Relaxed crystal structures

PbAl4O7 (C2/c), relaxed in r2SCAN:
{"group": "C2/c", "cell": {"a": 13.044, "b": 9.101, "c": 5.557, "beta": 105.34}, "sites": [["Pb", "4e", 0, 0.8046, 0.25], ["Al", "8f", 0.1684, 0.0854, 0.2992], ["Al", "8f", 0.1229, 0.4381, 0.2672], ["O", "4e", 0, 0.5178, 0.25], ["O", "8f", 0.1201, 0.0409, 0.5558], ["O", "8f", 0.1276, 0.2572, 0.1768], ["O", "8f", 0.1911, 0.4485, 0.595]]}

PbBe3Al2O7 (P63mc), relaxed in r2SCAN:
{"group": "P6_3mc", "cell": {"a": 5.507, "c": 8.945}, "sites": [["Pb", "2b", "1/3", "2/3", 0.63], ["Al", "2b", "1/3", "2/3", -0.0158], ["Al", "2a", 0, 0, 0.0493], ["Be", "6c", 0.1754, 0.8246, 0.3001], ["O", "2a", 0, 0, 0.3508], ["O", "6c", 0.499, 0.501, 0.3603], ["O", "6c", 0.1722, 0.8278, 0.115]]}

PbBe4HfO7 (F-43m), relaxed in r2SCAN:
{"group": "F-43m", "cell": {"a": 7.888}, "sites": [["Pb", "4b", 0.5, 0.5, 0.5], ["Hf", "4d", 0.75, 0.75, 0.75], ["Be", "16e", 0.1265, 0.1265, 0.1265], ["O", "4a", 0, 0, 0], ["O", "24g", 0.0125, 0.25, 0.25]]}

PbBe3ScAlO7 (Cmc21), relaxed in r2SCAN:
{"group": "Cmc2_1", "cell": {"a": 5.653, "b": 9.876, "c": 9.22}, "sites": [["Pb", "4a", 0, 0.3626, 0.625], ["Sc", "4a", 0, 0.3328, 1.0056], ["Be", "4a", 0, -0.001, 0.0742], ["Al", "4a", 0, 0.1685, 0.3193], ["Be", "8b", 0.2513, 0.9167, 0.3149], ["O", "4a", 0, 0.9988, 0.3873], ["O", "4a", 0, 0.4916, 0.3717], ["O", "8b", 0.7476, 0.7608, 0.3731], ["O", "4a", 0, 0.1564, 0.1303], ["O", "8b", 0.2406, 0.9289, 0.1375]]}

SrPb5Be24Hf6O42 (P31m), relaxed in r2SCAN:
{"group": "P31m", "cell": {"a": 9.634, "c": 9.119}, "sites": [["Sr", "1a", 0, 0, 0.6171], ["Pb", "2b", "1/3", "2/3", 0.6257], ["Pb", "3c", 0.6674, 0, 0.1235], ["Hf", "1a", 0, 0, 0.9911], ["Hf", "2b", "1/3", "2/3", 0.9919], ["Hf", "3c", 0.6652, 0, 0.492], ["Be", "3c", 0.333, 0, 0.0566], ["Be", "3c", 0.3322, 0, 0.5566], ["Be", "3c", 0.1673, 0, 0.3044], ["Be", "6d", 0.5007, 0.6666, 0.3033], ["Be", "3c", 0.4988, 0, 0.8037], ["Be", "6d", 0.8335, 0.6679, 0.8031], ["O", "3c", 0.3336, 0, 0.371], ["O", "3c", 0.333, 0, 0.8711], ["O", "3c", 0.8417, 0, 0.3597], ["O", "6d", 0.1738, 0.6669, 0.3554], ["O", "3c", 0.827, 0, 0.8559], ["O", "6d", 0.1598, 0.6668, 0.8552], ["O", "3c", 0.1757, 0, 0.124], ["O", "6d", 0.5092, 0.6667, 0.1226], ["O", "3c", 0.4897, 0, 0.6232], ["O", "6d", 0.8262, 0.6698, 0.6225]]}

PbBe4TiO7 (P63mc), relaxed in r2SCAN:
{"group": "P6_3mc", "cell": {"a": 5.459, "c": 8.914}, "sites": [["Pb", "2b", "1/3", "2/3", 0.625], ["Ti", "2b", "1/3", "2/3", 0.9984], ["Be", "2a", 0, 0, 0.0593], ["Be", "6c", 0.1663, 0.8337, 0.3108], ["O", "2a", 0, 0, 0.3736], ["O", "6c", 0.4966, 0.5034, 0.3688], ["O", "6c", 0.1626, 0.8374, 0.1252]]}

Pb2Be8AlTaO14 (Pmc21), relaxed in r2SCAN:
{"group": "Pmc2_1", "cell": {"a": 5.455, "b": 9.465, "c": 8.916}, "sites": [["Pb", "2a", 0, 0.3142, 0.5991], ["Pb", "2b", 0.5, 0.8522, 0.625], ["Ta", "2a", 0, 0.3346, 0.9859], ["Al", "2b", 0.5, 0.8328, 0.9862], ["Be", "2a", 0, -0.0031, 0.0477], ["Be", "2b", 0.5, 0.5054, 0.0489], ["Be", "2a", 0, 0.1657, 0.304], ["Be", "2b", 0.5, 0.6664, 0.2926], ["Be", "4c", 0.2536, 0.9198, 0.2979], ["Be", "4c", 0.7443, 0.4121, 0.301], ["O", "2a", 0, -0.0011, 0.3619], ["O", "2b", 0.5, 0.5001, 0.3621], ["O", "2a", 0, 0.1622, 0.1153], ["O", "4c", 0.7426, 0.4186, 0.1151], ["O", "2b", 0.5, 0.6652, 0.1111], ["O", "4c", 0.2464, 0.9186, 0.1122], ["O", "2a", 0, 0.493, 0.3585], ["O", "4c", 0.7438, 0.7524, 0.3565], ["O", "2b", 0.5, 0.0005, 0.3573], ["O", "4c", 0.2466, 0.2496, 0.3603]]}

PbBe4TiO7 (F-43m), relaxed in r2SCAN:
{"group": "F-43m", "cell": {"a": 7.722}, "sites": [["Pb", "4b", 0.5, 0.5, 0.5], ["Ti", "4d", 0.75, 0.75, 0.75], ["Be", "16e", 0.1244, 0.1244, 0.1244], ["O", "4a", 0, 0, 0], ["O", "24g", 0.0054, 0.25, 0.25]]}

PbBe4TiO7 (P63mc), relaxed in r2SCAN:
{"group": "P6_3mc", "cell": {"a": 5.459, "c": 17.83}, "sites": [["Pb", "2b", "1/3", "2/3", 0.8125], ["Pb", "2a", 0, 0, 0.5628], ["Ti", "2a", 0, 0, 0.2499], ["Ti", "2b", "1/3", "2/3", 0.9995], ["Be", "2b", "1/3", "2/3", 0.2803], ["Be", "2b", "1/3", "2/3", 0.5304], ["Be", "6c", 0.4992, 0.5008, 0.156], ["Be", "6c", 0.1671, 0.8329, 0.4061], ["O", "2b", "1/3", "2/3", 0.187], ["O", "2b", "1/3", "2/3", 0.4376], ["O", "6c", 0.8299, 0.1701, 0.1856], ["O", "6c", 0.1709, 0.8291, 0.3134], ["O", "6c", 0.8369, 0.1631, 0.4352], ["O", "6c", 0.4966, 0.5034, 0.5633]]}
